Relaxed surfaces of SmIrSi (I41md)

Miller indices refer to the conventional cell with roughly a = 4.2 Å, c = 13.8 Å. A slab's termination, or an adsorbate's site, needn't be the most stable one. Unless it was free, the lattice is the bulk crystal's, which may come from another functional.

A (112) slab with N added as an adsorbate (Ir6NSi6Sm6), relaxed in RPBE with the first 10 atoms held:
19
Lattice="6.0293 0 0 0 7.5835 0 0 0 21.9393" pbc="T T F"
Ir 4.526 1.297 6.793
Ir 6.025 5.089 6.793
Sm 1.464 2.513 7.088
Sm 3.058 6.304 7.088
Si 4.422 3.529 7.399
Si 0.1 7.321 7.399
Ir 1.507 0.245 9.246
Ir 3.015 4.037 9.246
Sm 4.522 1.393 9.744
Sm 0 5.185 9.744
Si 1.505 2.433 10.208
Si 3 6.216 10.245
Ir 0.002 2.907 12.007
Ir 4.503 6.618 12.029
Sm 1.578 0.311 12.568
Sm 2.919 3.883 12.603
Si 4.592 1.227 12.909
Si 5.958 5.023 12.943
N 3.072 1.774 13.455

A (112) slab with N added as an adsorbate (Ir6NSi6Sm6), relaxed in RPBE with the first 10 atoms held:
19
Lattice="6.0293 0 0 0 7.5835 0 0 0 21.9393" pbc="T T F"
Si 4.599 1.296 6.56
Si 5.953 5.088 6.56
Sm 1.544 0.218 7.05
Sm 2.978 4.01 7.05
Ir 0.118 2.896 7.335
Ir 4.404 6.688 7.335
Si 1.507 2.431 9.246
Si 3.015 6.223 9.246
Sm 4.522 1.393 9.696
Sm 0 5.185 9.696
Ir 1.471 0.233 10.07
Ir 3.011 4.028 10.144
Si 4.508 3.524 11.937
Si 0.018 7.433 11.912
Sm 1.534 2.411 12.537
Sm 2.903 6.31 12.496
Ir 5.939 5.229 12.62
Ir 4.569 1.39 12.788
N 2.906 0.811 13.456
